Relaxed structures: P63/mmc La(0001) on P63/mmc Ru(10-11)

9 cells of La(0001) on 8 of Ru(10-11), with [2-1-10] along [1-210]; the film is strained by −0.1% and −4.0% in the plane and +2.9% along its normal. The learned potential PET-MAD placed the film on the substrate, for up to three pairs of terminations. DFT then relaxed up to 6 Å on each side of the interface, with the rest of the substrate held and the rest of the film rigid, and the same atoms of each slab alone.

The interface (La36Ru96), relaxed in r2SCAN+rVV10:
132
Lattice="10.7966 0 0 -5.3983 9.7305 0 0 0 34.56" pbc="T T F"
Ru -0.001 4.692 6.546
Ru 2.698 4.692 6.546
Ru 5.397 4.692 6.546
Ru 8.096 4.692 6.546
Ru -4.05 9.557 6.546
Ru -1.351 9.557 6.546
Ru 1.348 9.557 6.546
Ru 4.048 9.557 6.546
Ru -1.35 2.472 6.831
Ru 1.349 2.472 6.831
Ru 4.049 2.472 6.831
Ru 6.748 2.472 6.831
Ru -2.699 7.337 6.831
Ru 0 7.337 6.831
Ru 2.699 7.337 6.831
Ru 5.398 7.337 6.831
Ru -0.002 0.918 8.502
Ru 2.697 0.918 8.502
Ru 5.396 0.918 8.502
Ru 8.095 0.918 8.502
Ru -1.352 5.783 8.502
Ru 1.348 5.783 8.502
Ru 4.047 5.783 8.502
Ru 6.746 5.783 8.502
Ru 0 3.544 8.807
Ru 2.699 3.544 8.807
Ru 5.398 3.544 8.807
Ru 8.097 3.544 8.807
Ru -4.049 8.409 8.807
Ru -1.35 8.409 8.807
Ru 1.349 8.409 8.807
Ru 4.048 8.409 8.807
Ru 1.349 2.057 10.556
Ru 4.048 2.057 10.556
Ru 6.747 2.057 10.556
Ru 9.446 2.057 10.556
Ru -2.7 6.922 10.556
Ru -0.001 6.922 10.556
Ru 2.698 6.922 10.556
Ru 5.398 6.922 10.556
Ru -1.35 4.677 10.893
Ru 1.349 4.677 10.893
Ru 4.048 4.677 10.893
Ru 6.747 4.677 10.893
Ru -2.7 9.542 10.893
Ru -0.001 9.542 10.893
Ru 2.699 9.542 10.893
Ru 5.398 9.542 10.893
Ru -0.003 3.187 12.59
Ru 2.694 3.186 12.591
Ru 5.399 3.188 12.597
Ru 8.099 3.186 12.591
Ru -4.05 8.055 12.585
Ru -1.349 8.059 12.599
Ru 1.349 8.059 12.583
Ru 4.048 8.06 12.584
Ru 1.35 0.944 12.935
Ru 4.051 0.947 12.944
Ru 6.745 0.942 12.939
Ru 9.449 0.946 12.943
Ru -2.697 5.819 12.932
Ru 0 5.825 12.941
Ru 2.704 5.819 12.919
Ru 5.399 5.82 12.921
Ru -1.355 4.323 14.616
Ru 1.35 4.324 14.611
Ru 4.049 4.323 14.582
Ru 6.75 4.325 14.607
Ru -2.695 9.209 14.641
Ru -0.005 9.205 14.649
Ru 2.691 9.221 14.666
Ru 5.402 9.216 14.659
Ru 5.406 2.046 15.018
Ru 0.016 2.07 15.025
Ru 2.71 2.053 15.008
Ru 8.089 2.069 15.028
Ru -1.351 6.954 14.994
Ru 1.353 6.97 14.957
Ru 4.053 7 14.969
Ru 6.76 6.984 14.969
Ru 0.035 5.41 16.624
Ru 2.705 5.457 16.602
Ru 5.409 5.46 16.576
Ru 4.049 0.522 16.717
Ru 1.351 0.568 16.721
Ru 6.769 0.555 16.749
Ru 9.456 0.598 16.708
Ru -2.725 5.415 16.655
Ru 4.053 3.259 16.948
Ru -1.341 3.212 16.961
Ru 1.402 3.208 17.005
Ru 6.714 3.21 17.012
Ru 0.034 7.988 17.023
Ru 2.706 8.041 17.036
Ru 5.411 8.055 16.991
Ru -2.715 8.013 17.068
La -1.399 5.761 18.99
La 4.079 2.228 19.15
La 0.375 2.279 19.113
La 2.081 5.632 19.064
La 5.78 5.639 19.052
La 7.716 2.357 19.151
La 3.785 8.949 19.289
La 0.234 8.963 19.309
La -3.356 8.915 19.354
La 10.29 0.779 22.42
La -0.466 7.218 22.427
La 3.132 7.216 22.432
La 6.678 7.254 22.439
La 3.14 0.776 22.506
La 6.67 0.817 22.486
La 1.285 4.029 22.5
La 4.889 4.046 22.485
La 8.51 4.053 22.489
La 1.302 1.933 25.425
La 4.901 1.933 25.425
La 8.5 1.933 25.425
La -0.498 5.176 25.425
La 3.101 5.176 25.425
La 6.7 5.176 25.425
La -2.297 8.42 25.425
La 1.302 8.42 25.425
La 4.901 8.42 25.425
La -0.505 3.002 28.268
La 3.094 3.002 28.268
La 6.692 3.002 28.268
La -2.305 6.246 28.268
La 1.294 6.246 28.268
La 4.893 6.246 28.268
La -4.104 9.49 28.268
La -0.505 9.49 28.268
La 3.093 9.49 28.268

The strained slab of P63/mmc La(0001) alone (La36), relaxed in r2SCAN+rVV10:
36
Lattice="10.7966 0 0 -5.3983 9.7305 0 0 0 22.4" pbc="T T F"
La 6.304 0.323 6.797
La 2.664 0.356 6.82
La 9.916 0.367 6.821
La 0.907 3.567 6.798
La 4.519 3.611 6.817
La 8.063 3.599 6.821
La 2.664 6.843 6.819
La 6.306 6.809 6.796
La -0.881 6.855 6.816
La 7.921 1.428 9.642
La 2.523 4.672 9.639
La -2.874 7.915 9.64
La 0.729 1.436 9.701
La 4.329 1.41 9.684
La -1.07 4.654 9.681
La 6.128 4.679 9.702
La 0.73 7.923 9.7
La 4.33 7.896 9.682
La -0.884 2.752 12.721
La 2.715 2.752 12.721
La 6.314 2.752 12.721
La -2.683 5.996 12.721
La 0.916 5.996 12.721
La 4.515 5.996 12.721
La -4.483 9.239 12.721
La -0.884 9.239 12.721
La 2.715 9.239 12.721
La 2.707 0.578 15.565
La 6.306 0.578 15.565
La 9.905 0.578 15.565
La 0.908 3.822 15.565
La 4.507 3.822 15.565
La 8.106 3.822 15.565
La -0.891 7.065 15.565
La 2.707 7.065 15.565
La 6.306 7.065 15.565
